Relaxed structures: P63/mmc PdTe(10-10) on Pm-3m NbRh3(100)

4 cells of PdTe(10-10) on 6 of NbRh3(100), with [0001] along [011]; the film is strained by −1.8% and −4.4% in the plane and +4.0% along its normal. The learned potential PET-MAD placed the film on the substrate, for up to three pairs of terminations. DFT then relaxed up to 6 Å on each side of the interface, with the rest of the substrate held and the rest of the film rigid, and the same atoms of each slab alone.

The interface (18 Nb, 32 Pd, 54 Rh and 32 Te atoms), relaxed in r2SCAN+rVV10:
136
Lattice="3.8597 3.8597 0 -11.579 11.579 0 0 0 38.4" pbc="T T F"
Rh 0.002 1.93 6.582
Rh -1.927 3.857 6.582
Rh 1.932 3.857 6.582
Rh -3.858 5.789 6.582
Rh 0.002 5.789 6.582
Rh -5.787 7.717 6.582
Rh -1.927 7.717 6.582
Rh -7.718 9.649 6.582
Rh -3.858 9.649 6.582
Rh -9.647 11.576 6.582
Rh -5.787 11.576 6.582
Rh -7.718 13.509 6.582
Nb 0 0 8.338
Nb -3.859 3.859 8.338
Nb 0 3.859 8.338
Nb -7.719 7.719 8.338
Nb -3.859 7.719 8.338
Nb -7.719 11.579 8.338
Rh 1.93 1.929 8.38
Rh -1.93 5.788 8.38
Rh 1.93 5.788 8.38
Rh -5.79 9.648 8.38
Rh -1.93 9.648 8.38
Rh -5.79 13.508 8.38
Rh 0.001 1.929 10.315
Rh -1.931 3.859 10.316
Rh 1.929 3.859 10.316
Rh -3.859 5.789 10.315
Rh 0.001 5.789 10.315
Rh -5.79 7.719 10.316
Rh -1.931 7.719 10.316
Rh -7.719 9.648 10.315
Rh -3.859 9.648 10.315
Rh -9.65 11.578 10.316
Rh -5.791 11.578 10.316
Rh -7.719 13.508 10.315
Nb 0.008 0.026 12.202
Nb -0.014 3.841 12.208
Nb -3.834 3.881 12.206
Rh -5.784 5.784 12.229
Rh -1.916 5.806 12.24
Rh 1.923 5.793 12.23
Nb -7.703 7.731 12.19
Nb -3.871 7.709 12.206
Rh -5.791 9.654 12.232
Nb -7.741 11.557 12.206
Rh -9.642 13.509 12.235
Rh -5.803 13.5 12.233
Rh -0.003 1.94 14.148
Rh -5.79 7.713 14.145
Rh -1.884 3.876 14.192
Rh 1.927 3.871 14.188
Rh -3.85 5.812 14.189
Rh 0.031 5.825 14.182
Rh -1.91 7.755 14.182
Rh -7.742 9.601 14.184
Rh -3.846 9.664 14.178
Rh -9.703 11.561 14.197
Rh -5.8 11.57 14.16
Rh -7.744 13.502 14.172
Nb -7.71 11.583 15.913
Nb 0.01 7.691 16.024
Nb -3.778 7.785 15.98
Rh -5.782 9.603 16.026
Nb -7.795 15.322 16.037
Rh -1.844 1.934 16.09
Rh 1.84 1.947 16.066
Nb 0.086 4.041 16.076
Rh -1.918 5.791 16.058
Rh -5.796 5.874 16.13
Nb -3.943 11.513 16.052
Rh -5.795 13.492 16.166
Te 0.003 1.973 18.029
Pd -1.921 7.72 17.986
Pd -5.94 11.336 18.031
Pd -7.947 13.305 18.042
Te -5.758 7.869 18.06
Pd 0.634 6.341 18.328
Te -2.699 5.129 18.431
Te -8.761 10.716 18.389
Pd -0.444 4.206 19.503
Pd -11.024 11.438 19.641
Pd -5.051 5.726 19.687
Pd -7.939 8.533 19.654
Te -0.794 7.031 20.625
Te -6.623 12.812 20.61
Te 1.958 4.077 20.673
Te -3.668 9.954 20.651
Te -10.017 12.425 21.931
Te -1.332 3.669 21.96
Te -4.14 6.686 21.964
Te -7.049 9.545 21.957
Pd -0.848 1.284 23.12
Pd -3.757 4.249 23.1
Pd -1.726 6.097 23.116
Pd -6.577 7.113 23.145
Pd -4.659 9.08 23.117
Pd -9.493 9.994 23.132
Pd -7.593 11.972 23.069
Pd 1.075 3.24 23.172
Te 0.636 5.668 24.41
Te -2.258 8.562 24.41
Te -5.153 11.457 24.41
Te -8.048 14.352 24.41
Te 0.155 2.288 25.629
Te -2.74 5.183 25.629
Te -5.635 8.078 25.629
Te -8.529 10.972 25.629
Pd -2.26 2.772 26.897
Pd -0.335 4.695 26.893
Pd -5.154 5.667 26.897
Pd -3.23 7.59 26.893
Pd -8.049 8.562 26.897
Pd -6.124 10.485 26.893
Pd -10.944 11.456 26.897
Pd -9.019 13.379 26.893
Te 2.077 4.212 28.115
Te -0.817 7.106 28.115
Te -3.712 10.001 28.115
Te -6.607 12.896 28.115
Te -1.299 3.721 29.484
Te -4.194 6.616 29.484
Te -7.088 9.511 29.484
Te -9.983 12.405 29.484
Pd -0.825 1.298 30.61
Pd 1.127 3.251 30.598
Pd -3.72 4.193 30.61
Pd -1.768 6.145 30.598
Pd -6.614 7.088 30.61
Pd -4.662 9.04 30.598
Pd -9.509 9.982 30.61
Pd -7.557 11.935 30.598
Te 0.632 5.647 31.882
Te -2.263 8.542 31.882
Te -5.158 11.437 31.882
Te -8.053 14.332 31.882

The strained slab of P63/mmc PdTe(10-10) alone (32 Pd and 32 Te atoms), relaxed in r2SCAN+rVV10:
64
Lattice="3.8597 3.8597 0 -11.579 11.579 0 0 0 26.88" pbc="T T F"
Te 0.204 2.349 6.61
Te -2.69 5.244 6.61
Te -5.585 8.139 6.61
Te -8.48 11.033 6.61
Pd -2.202 2.838 7.875
Pd -0.284 4.755 7.875
Pd -5.096 5.733 7.875
Pd -3.179 7.65 7.875
Pd -7.991 8.628 7.875
Pd -6.074 10.545 7.875
Pd -10.886 11.523 7.875
Pd -8.968 13.44 7.875
Te 2.135 4.28 8.976
Te -0.76 7.175 8.976
Te -3.655 10.07 8.976
Te -6.55 12.965 8.976
Te -1.244 3.802 10.364
Te -4.138 6.696 10.364
Te -7.033 9.591 10.364
Te -9.928 12.486 10.364
Pd -0.764 1.388 11.554
Pd 1.173 3.325 11.554
Pd -3.659 4.282 11.554
Pd -1.722 6.22 11.554
Pd -6.554 7.177 11.554
Pd -4.617 9.114 11.554
Pd -9.449 10.072 11.554
Pd -7.512 12.009 11.554
Te 0.688 5.735 12.833
Te -2.207 8.629 12.833
Te -5.102 11.524 12.833
Te -7.996 14.419 12.833
Te 0.207 2.355 14.052
Te -2.688 5.25 14.052
Te -5.583 8.145 14.052
Te -8.478 11.04 14.052
Pd -2.208 2.839 15.32
Pd -0.283 4.762 15.316
Pd -5.103 5.734 15.32
Pd -3.178 7.657 15.316
Pd -7.998 8.629 15.32
Pd -6.073 10.552 15.316
Pd -10.892 11.523 15.32
Pd -8.967 13.446 15.316
Te 2.129 4.279 16.538
Te -0.766 7.173 16.538
Te -3.66 10.068 16.538
Te -6.555 12.963 16.538
Te -1.247 3.788 17.907
Te -4.142 6.683 17.907
Te -7.037 9.578 17.907
Te -9.932 12.473 17.907
Pd -0.773 1.365 19.033
Pd 1.179 3.318 19.021
Pd -3.668 4.26 19.033
Pd -1.716 6.212 19.021
Pd -6.563 7.155 19.033
Pd -4.611 9.107 19.021
Pd -9.457 10.049 19.033
Pd -7.506 12.002 19.021
Te 0.683 5.715 20.305
Te -2.211 8.609 20.305
Te -5.106 11.504 20.305
Te -8.001 14.399 20.305

The interface (18 Nb, 32 Pd, 54 Rh and 32 Te atoms), relaxed in r2SCAN+rVV10:
136
Lattice="3.8597 3.8597 0 -11.579 11.579 0 0 0 38.4" pbc="T T F"
Rh -1.93 1.93 6.694
Rh 1.93 1.93 6.694
Nb -3.857 3.859 6.741
Nb 0.002 3.859 6.741
Rh -5.789 5.789 6.694
Rh -1.93 5.789 6.694
Nb -7.717 7.719 6.741
Nb -3.857 7.719 6.741
Rh -9.649 9.649 6.694
Rh -5.789 9.649 6.694
Nb -11.577 11.578 6.741
Nb -7.717 11.578 6.741
Rh -0.001 1.928 8.553
Rh -1.932 3.86 8.553
Rh 1.928 3.86 8.553
Rh -3.86 5.788 8.553
Rh -0.001 5.788 8.553
Rh -5.791 7.719 8.553
Rh -1.932 7.719 8.553
Rh -7.72 9.648 8.553
Rh -3.86 9.648 8.553
Rh -9.651 11.579 8.553
Rh -5.791 11.579 8.553
Rh -7.72 13.507 8.553
Nb -0.001 0.001 10.541
Rh -1.929 1.93 10.503
Rh 1.93 1.93 10.503
Nb -3.86 3.86 10.541
Nb -0.001 3.86 10.541
Rh -5.789 5.789 10.503
Rh -1.929 5.789 10.503
Nb -7.72 7.72 10.541
Nb -3.86 7.72 10.541
Rh -9.649 9.649 10.503
Rh -5.789 9.649 10.503
Nb -7.72 11.58 10.541
Rh 0 1.936 12.43
Rh -1.917 3.847 12.422
Rh 1.927 3.864 12.432
Rh -3.85 5.777 12.405
Rh 0.006 5.777 12.431
Rh -5.795 7.722 12.402
Rh -1.926 7.707 12.415
Rh -7.713 9.647 12.399
Rh -3.865 9.646 12.408
Rh -9.645 11.582 12.41
Rh -5.785 11.571 12.408
Rh -7.717 13.509 12.415
Rh -1.92 5.748 14.349
Rh -5.784 5.784 14.29
Rh -9.626 9.646 14.307
Rh -5.799 9.643 14.343
Nb -11.561 11.578 14.349
Rh -1.922 1.927 14.392
Rh 1.93 1.94 14.355
Nb -3.845 3.863 14.37
Nb -7.705 7.724 14.442
Nb -3.893 7.689 14.407
Nb -7.695 11.559 14.43
Nb 0.006 3.855 14.493
Rh -1.936 7.724 16.093
Rh 2.009 3.849 16.249
Rh -3.917 5.766 16.213
Rh -5.796 7.663 16.238
Rh -3.831 9.632 16.169
Rh -9.628 11.533 16.166
Rh -5.761 11.607 16.221
Rh -7.647 13.505 16.15
Rh 0.02 1.871 16.257
Rh -1.961 3.854 16.283
Rh -0.003 5.834 16.266
Rh -7.733 9.642 16.262
Te 0.085 3.824 18.019
Te -5.704 9.639 17.98
Pd -2.124 9.384 18.199
Te -2.672 6.694 18.278
Te -8.621 12.55 18.276
Pd -6.044 12.05 19.18
Pd 0.538 1.422 19.28
Pd 2.48 3.381 19.31
Pd -0.276 6.236 19.329
Pd -8.04 10.148 19.337
Pd -2.191 4.267 19.381
Pd -4.911 7.538 19.498
Te -1.787 1.882 20.55
Te -4.601 4.892 20.488
Te -7.445 7.743 20.466
Te -10.467 10.556 20.518
Te -6.994 11.11 21.741
Te 1.611 2.375 21.789
Te -1.214 5.304 21.817
Te -4.057 8.297 21.845
Pd -1.635 7.741 22.947
Pd -0.758 2.888 23.042
Pd -3.632 5.858 23.027
Pd -6.489 8.711 23.022
Pd -4.58 10.689 22.95
Pd -9.425 11.541 22.951
Pd -7.519 13.508 22.994
Pd 1.197 4.801 23.055
Te -0.242 0.5 24.286
Te -3.137 3.395 24.286
Te -6.031 6.29 24.286
Te -8.926 9.185 24.286
Te 0.242 3.876 25.506
Te -2.653 6.77 25.506
Te -5.548 9.665 25.506
Te -8.443 12.56 25.506
Pd 0.722 1.465 26.774
Pd 2.647 3.388 26.769
Pd -2.173 4.359 26.774
Pd -0.248 6.283 26.769
Pd -5.068 7.254 26.774
Pd -3.143 9.177 26.769
Pd -7.962 10.149 26.774
Pd -6.038 12.072 26.769
Te -1.696 1.939 27.991
Te -4.59 4.834 27.991
Te -7.485 7.729 27.991
Te -10.38 10.624 27.991
Te 1.683 2.414 29.36
Te -1.212 5.309 29.36
Te -4.107 8.203 29.36
Te -7.002 11.098 29.36
Pd -0.738 2.886 30.487
Pd 1.214 4.838 30.475
Pd -3.633 5.78 30.487
Pd -1.681 7.733 30.475
Pd -6.528 8.675 30.487
Pd -4.576 10.628 30.475
Pd -9.422 11.57 30.487
Pd -7.471 13.522 30.475
Te -0.247 0.481 31.759
Te -3.141 3.375 31.759
Te -6.036 6.27 31.759
Te -8.931 9.165 31.759
